Relaxed point defects in V2TiTc2 (R-3m)

Each is one defect in a periodic cell, named by the atoms that it adds and removes. Nearby atoms may have rearranged, and its site needn't be the most stable one. Unless it was free, the lattice is the bulk crystal's, which may come from another functional.

One Ti vacancy (Tc32Ti15V32, net moment 1 μB), relaxed in r2SCAN:
79
Lattice="2.1455 -6.1894 8.813 6.4365 -1.2408 -8.815 8.582 7.4302 0.002" pbc="T T T"
V 6.439 -1.244 -8.709
V 8.587 -0.005 -7.931
Tc 10.716 1.223 -7.134
Tc 12.863 4.94 -7.137
Tc 6.438 -1.245 -6.158
Ti 8.586 2.481 -6.15
Ti 12.87 2.467 -6.15
Tc 8.539 -0.029 -5.327
Tc 10.732 3.711 -5.302
Tc 15.022 3.757 -5.322
V 8.596 -2.49 -4.431
V 10.73 1.232 -4.397
V 6.436 1.252 -4.433
V 12.863 4.94 -4.427
Tc 10.704 -1.237 -3.53
Tc 8.578 2.451 -3.528
Tc 12.892 2.484 -3.526
Tc 10.752 6.194 -3.523
Ti 6.443 -3.608 -2.719
Ti 4.391 -0.065 -2.724
Ti 8.481 -0.061 -2.729
Ti 12.874 -0.005 -2.674
Ti 10.725 3.708 -2.676
Tc 4.293 -2.486 -1.69
Tc 8.589 -2.482 -1.689
Tc 6.437 1.242 -1.689
Tc 10.718 1.228 -1.699
Tc 15.026 1.25 -1.684
Tc 8.588 4.954 -1.684
V 8.572 -4.962 -0.9
V 2.152 -1.231 -0.902
V 6.44 -1.24 -0.899
V 10.717 -1.23 -0.925
V 4.287 2.457 -0.923
V 8.589 2.461 -0.922
V 12.89 2.475 -0.92
V 6.441 -3.707 -0.018
V 10.727 -3.721 -0.006
V 4.302 -0.014 -0.022
V 8.573 -0.004 -0.023
V 12.876 -0.004 -0.008
V 6.432 3.71 -0.002
V 10.738 3.707 -0.003
V 4.294 -2.483 0.903
V 8.586 -2.474 0.905
V 12.868 -2.482 0.89
V 6.438 1.241 0.906
V 10.73 1.234 0.892
V 15.017 1.24 0.886
V 8.588 4.944 0.886
Tc 8.583 -4.943 1.678
Tc 2.16 -1.25 1.677
Tc 6.441 -1.236 1.671
Tc 10.726 -1.235 1.673
Tc 8.587 2.482 1.682
Tc 12.888 2.464 1.683
Ti 6.436 -3.711 2.662
Ti 4.297 -0.002 2.661
Ti 8.586 0.006 2.672
Ti 12.868 -0.003 2.664
Ti 10.736 3.703 2.666
Tc 6.482 -6.221 3.488
Tc 4.291 -2.479 3.511
Tc 8.582 -2.478 3.511
Tc 6.438 1.237 3.515
Tc 10.732 1.238 3.52
V 4.29 -4.962 4.421
V 6.434 -1.24 4.409
V 10.733 -1.235 4.411
V 8.589 2.473 4.427
Tc 2.134 -3.707 5.292
Tc 6.441 -3.743 5.285
Tc 8.587 0.005 5.303
Ti 4.294 -2.487 6.138
Ti 8.584 -2.472 6.138
Ti 10.734 1.238 6.17
Tc 4.3 -4.967 7.125
Tc 6.43 -1.242 7.12
V 8.592 0.001 7.922

One V vacancy (Tc32Ti16V31, net moment 1.8 μB), relaxed in r2SCAN:
79
Lattice="2.1455 -6.1894 8.813 6.4365 -1.2408 -8.815 8.582 7.4302 0.002" pbc="T T T"
V 8.545 -0.019 -7.929
Tc 10.728 1.235 -7.138
Tc 12.865 4.944 -7.13
Ti 6.436 -1.239 -6.229
Ti 8.586 2.476 -6.142
Ti 12.882 2.475 -6.14
Tc 8.57 -0.005 -5.316
Tc 10.734 3.717 -5.299
Tc 15.022 3.726 -5.312
V 8.569 -2.473 -4.414
V 6.435 1.224 -4.415
V 10.73 1.237 -4.407
V 12.887 4.959 -4.41
Tc 6.436 -1.239 -3.527
Tc 10.725 -1.239 -3.517
Tc 8.585 2.477 -3.515
Tc 12.88 2.475 -3.513
Tc 10.719 6.198 -3.5
Ti 6.441 -3.716 -2.673
Ti 4.287 -0.005 -2.674
Ti 8.581 -0.001 -2.679
Ti 12.878 -0.006 -2.672
Ti 10.735 3.719 -2.672
Tc 4.292 -2.474 -1.678
Tc 8.58 -2.478 -1.678
Tc 6.436 1.238 -1.681
Tc 10.73 1.238 -1.68
Tc 15.009 1.243 -1.684
Tc 8.584 4.942 -1.684
V 8.58 -4.993 -0.885
V 2.109 -1.22 -0.886
V 6.435 -1.239 -0.909
V 10.729 -1.239 -0.905
V 4.289 2.476 -0.899
V 8.584 2.477 -0.901
V 12.874 2.476 -0.897
V 6.446 -3.728 0
V 10.716 -3.727 -0.001
V 4.275 0.001 -0.001
V 8.582 0 0
V 12.889 -0.001 0.001
V 6.448 3.727 0.001
V 10.719 3.728 0
V 4.29 -2.476 0.897
V 8.58 -2.477 0.901
V 12.875 -2.476 0.899
V 6.435 1.239 0.905
V 10.729 1.239 0.909
V 15.055 1.22 0.886
V 8.584 4.993 0.885
Tc 8.581 -4.942 1.684
Tc 2.155 -1.243 1.684
Tc 6.434 -1.238 1.68
Tc 10.728 -1.238 1.681
Tc 8.584 2.478 1.678
Tc 12.872 2.474 1.678
Ti 6.429 -3.719 2.672
Ti 4.287 0.006 2.672
Ti 8.583 0.001 2.679
Ti 12.877 0.005 2.674
Ti 10.723 3.716 2.673
Tc 6.445 -6.198 3.5
Tc 4.285 -2.475 3.513
Tc 8.579 -2.477 3.515
Tc 6.44 1.239 3.517
Tc 10.728 1.239 3.527
V 4.277 -4.959 4.41
V 6.434 -1.237 4.407
V 10.729 -1.224 4.415
V 8.595 2.473 4.414
Tc 2.142 -3.726 5.312
Tc 6.431 -3.717 5.299
Tc 8.594 0.005 5.316
Ti 4.282 -2.475 6.14
Ti 8.578 -2.476 6.142
Ti 10.728 1.239 6.229
Tc 4.3 -4.944 7.13
Tc 6.436 -1.235 7.138
V 8.619 0.019 7.929

One Tc vacancy (Tc31Ti16V32, net moment 0.1 μB), relaxed in r2SCAN:
79
Lattice="2.1455 -6.1894 8.813 6.4365 -1.2408 -8.815 8.582 7.4302 0.002" pbc="T T T"
V 6.437 -1.239 -8.795
V 8.568 -0.013 -7.911
Tc 10.722 1.232 -7.138
Tc 12.877 4.953 -7.129
Ti 8.585 2.482 -6.148
Ti 12.865 2.47 -6.141
Ti 6.436 -1.242 -6.007
Tc 8.578 -0.004 -5.303
Tc 10.724 3.712 -5.299
Tc 15.019 3.714 -5.299
V 8.612 -2.496 -4.426
V 10.71 1.225 -4.393
V 6.435 1.272 -4.429
V 12.841 4.932 -4.425
Tc 10.709 -1.242 -3.515
Tc 8.571 2.461 -3.514
Tc 12.878 2.485 -3.512
Tc 10.744 6.188 -3.512
Ti 6.437 -3.59 -2.721
Ti 4.407 -0.072 -2.725
Ti 8.465 -0.07 -2.723
Ti 12.869 0.003 -2.676
Ti 10.715 3.702 -2.673
Tc 4.284 -2.485 -1.675
Tc 8.589 -2.483 -1.675
Tc 6.435 1.247 -1.674
Tc 10.709 1.226 -1.691
Tc 15.023 1.26 -1.685
Tc 8.583 4.956 -1.68
V 8.57 -4.951 -0.912
V 2.155 -1.232 -0.913
V 6.437 -1.238 -0.881
V 10.717 -1.23 -0.919
V 4.284 2.456 -0.915
V 8.583 2.465 -0.913
V 12.89 2.475 -0.915
V 6.439 -3.706 -0.019
V 10.727 -3.722 -0.005
V 4.298 -0.01 -0.019
V 8.571 -0.005 -0.017
V 12.875 0.003 -0.008
V 6.435 3.716 0.003
V 10.727 3.711 0
V 4.286 -2.479 0.91
V 8.586 -2.475 0.912
V 12.869 -2.477 0.894
V 6.435 1.244 0.913
V 10.728 1.237 0.895
V 15.033 1.234 0.906
V 8.584 4.966 0.909
Tc 8.581 -4.959 1.685
Tc 2.14 -1.238 1.687
Tc 6.438 -1.236 1.676
Tc 10.726 -1.236 1.676
Tc 8.584 2.477 1.681
Tc 12.877 2.474 1.676
Ti 6.435 -3.708 2.664
Ti 4.294 0.001 2.665
Ti 8.584 0.01 2.674
Ti 12.867 0 2.665
Ti 10.734 3.707 2.674
Tc 6.44 -6.194 3.509
Tc 4.295 -2.478 3.514
Tc 8.581 -2.472 3.513
Tc 6.433 1.241 3.516
Tc 10.732 1.241 3.517
V 4.307 -4.967 4.419
V 6.435 -1.233 4.412
V 10.729 -1.232 4.409
V 8.583 2.492 4.424
Tc 2.142 -3.704 5.303
Tc 6.445 -3.731 5.299
Tc 8.583 0.008 5.303
Ti 4.302 -2.488 6.139
Ti 8.582 -2.467 6.142
Ti 10.733 1.243 6.145
Tc 4.306 -4.966 7.126
Tc 6.434 -1.236 7.128
V 8.583 0.005 7.91
